Relaxed crystal structures

Y5Mo2O12 (C2), relaxed in r2SCAN+U:
{"group": "C2", "cell": {"a": 12.268, "b": 5.753, "c": 7.484, "beta": 107.96}, "sites": [["Y", "2a", 0, 0, 0], ["Y", "4c", 0.1864, 0.5042, 0.3231], ["Y", "4c", 0.1949, 0.4998, 0.861], ["Mo", "2b", 0, 0.2381, 0.5], ["Mo", "2b", 0, 0.7938, 0.5], ["O", "4c", 0.0003, 0.0137, 0.2972], ["O", "4c", 0.0004, 0.5124, 0.6831], ["O", "4c", 0.1535, 0.7502, 0.0728], ["O", "4c", 0.1562, 0.2539, 0.0774], ["O", "4c", 0.1589, 0.7503, 0.5816], ["O", "4c", 0.1684, 0.2654, 0.5835]]}

Tl2MoO4 (C2), relaxed in r2SCAN+U:
{"group": "C2", "cell": {"a": 10.455, "b": 6.501, "c": 8.045, "beta": 88.56}, "sites": [["Tl", "2a", 0, 0, 0], ["Tl", "2b", 0, 0.9588, 0.5], ["Tl", "4c", 0.3362, 0.0035, 0.8187], ["Mo", "4c", 0.339, -0.0191, 0.3079], ["O", "4c", 0.3015, 0.0636, 0.5128], ["O", "4c", 0.1975, 0.9072, 0.2057], ["O", "4c", 0.4158, 0.1851, 0.1976], ["O", "4c", 0.4497, 0.7749, 0.3028]]}

Cs2Mo4O13 (R3), relaxed in r2SCAN+U:
{"group": "R3", "cell": {"a": 7.369, "c": 20.334}, "sites": [["Cs", "3a", 0, 0, 0.113], ["Cs", "3a", 0, 0, 0.5101], ["Mo", "3a", 0, 0, 0.8067], ["Mo", "9b", 0.4601, 0.4699, 1.0016], ["O", "3a", 0, 0, 0.8905], ["O", "9b", 0.5299, 0.4592, 0.1087], ["O", "9b", 0.4584, 0.5256, 0.9206], ["O", "9b", 0.7895, 0.2147, 0.9996], ["O", "9b", 0.2173, 0.7952, 0.0282]]}

Tl2Mo4O13 (R3), relaxed in r2SCAN+U:
{"group": "R3", "cell": {"a": 7.357, "c": 18.614}, "sites": [["Tl", "3a", 0, 0, 0.113], ["Tl", "3a", 0, 0, 0.5375], ["Mo", "3a", 0, 0, 0.8539], ["Mo", "9b", 0.4646, 0.4728, 0.0343], ["O", "3a", 0, 0, 0.946], ["O", "9b", 0.5325, 0.4608, 0.1516], ["O", "9b", 0.4627, 0.526, 0.9458], ["O", "9b", 0.7902, 0.2141, 1.0329], ["O", "9b", 0.2162, 0.7937, 0.0635]]}

Cs2Mo2O7 (Cc), relaxed in r2SCAN+U:
{"group": "Cc", "cell": {"a": 8.56, "b": 14.525, "c": 7.215, "beta": 91.7}, "sites": [["Cs", "4a", 0, 0.088, 0], ["Cs", "4a", 0.0762, 0.2622, 0.5172], ["Mo", "4a", 0.1861, 0.3719, 0.9942], ["Mo", "4a", 0.396, 0.0065, 0.236], ["O", "4a", 0.0407, 0.3874, 0.1663], ["O", "4a", 0.1525, 0.4357, 0.7857], ["O", "4a", 0.1951, 0.2558, 0.9317], ["O", "4a", 0.222, 0.0501, 0.6929], ["O", "4a", 0.3379, 0.1171, 0.2892], ["O", "4a", 0.3712, 0.4001, 0.0887], ["O", "4a", 0.443, 0.0366, 0.9805]]}

Cs2Mo4O13 (P63), relaxed in r2SCAN+U:
{"group": "P6_3", "cell": {"a": 7.33, "c": 16.063}, "sites": [["Cs", "2a", 0, 0, 0.217], ["Cs", "2b", "1/3", "2/3", 0.5935], ["Mo", "2b", "1/3", "2/3", 0.1525], ["Mo", "6c", 0.1325, 0.8056, -0.0257], ["O", "2b", "1/3", "2/3", 0.2587], ["O", "6c", 0.1923, 0.7919, 0.1148], ["O", "6c", 0.1316, 0.8473, 0.8709], ["O", "6c", 0.46, 0.5491, -0.0218], ["O", "6c", 0.8843, 0.1269, 0.0059]]}

Tl2Mo4O13 (P63), relaxed in r2SCAN+U:
{"group": "P6_3", "cell": {"a": 7.359, "c": 14.158}, "sites": [["Tl", "2a", 0, 0, 0.218], ["Tl", "2b", "1/3", "2/3", 0.5716], ["Mo", "2b", "1/3", "2/3", 0.1862], ["Mo", "6c", 0.1344, 0.8061, -0.0157], ["O", "2b", "1/3", "2/3", 0.3068], ["O", "6c", 0.1991, 0.7952, 0.1399], ["O", "6c", 0.1377, 0.853, 0.8672], ["O", "6c", 0.4596, 0.5466, -0.0136], ["O", "6c", 0.8818, 0.1253, 0.0196]]}

Tl2Mo4O13 (P63), relaxed in r2SCANh:
{"group": "P6_3", "cell": {"a": 7.329, "c": 14.294}, "sites": [["Tl", "2a", 0, 0, 0.218], ["Tl", "2b", "1/3", "2/3", 0.5762], ["Mo", "2b", "1/3", "2/3", 0.1829], ["Mo", "6c", 0.1321, 0.8043, -0.0161], ["O", "2b", "1/3", "2/3", 0.3015], ["O", "6c", 0.1979, 0.7945, 0.1379], ["O", "6c", 0.1354, 0.8519, 0.8687], ["O", "6c", 0.4598, 0.5469, -0.014], ["O", "6c", 0.8821, 0.1261, 0.0191]]}

Tl2Mo4O13 (P31c), relaxed in r2SCAN+U:
{"group": "P31c", "cell": {"a": 7.359, "c": 14.158}, "sites": [["Tl", "2a", 0, 0, 0.218], ["Tl", "2b", "1/3", "2/3", 0.5716], ["Mo", "2b", "1/3", "2/3", 0.1862], ["Mo", "6c", 0.1344, 0.8062, -0.0157], ["O", "2b", "1/3", "2/3", 0.3068], ["O", "6c", 0.1991, 0.7952, 0.1399], ["O", "6c", 0.1377, 0.8531, 0.8672], ["O", "6c", 0.4596, 0.5466, -0.0136], ["O", "6c", 0.8818, 0.1253, 0.0196]]}

Tl2Mo4O13 (R3), relaxed in r2SCAN+U:
{"group": "R3", "cell": {"a": 7.348, "c": 40.893}, "sites": [["Tl", "3a", 0, 0, 0.0344], ["Tl", "3a", 0, 0, 0.4278], ["Tl", "3a", 0, 0, 0.24], ["Tl", "3a", 0, 0, 0.5998], ["Mo", "3a", 0, 0, 0.7424], ["Mo", "3a", 0, 0, 0.9276], ["Mo", "9b", 0.4662, 0.4754, 0.0077], ["Mo", "9b", 0.4642, 0.4706, 0.1901], ["O", "3a", 0, 0, 0.7837], ["O", "3a", 0, 0, 0.97], ["O", "9b", 0.534, 0.4664, 0.0604], ["O", "9b", 0.4657, 0.5316, 0.9673], ["O", "9b", 0.7887, 0.2122, 1.0067], ["O", "9b", 0.2148, 0.7931, 0.0205], ["O", "9b", 0.5279, 0.4553, 0.2449], ["O", "9b", 0.4546, 0.5211, 0.1501], ["O", "9b", 0.7932, 0.2163, 0.1904], ["O", "9b", 0.2163, 0.7937, 0.2038]]}
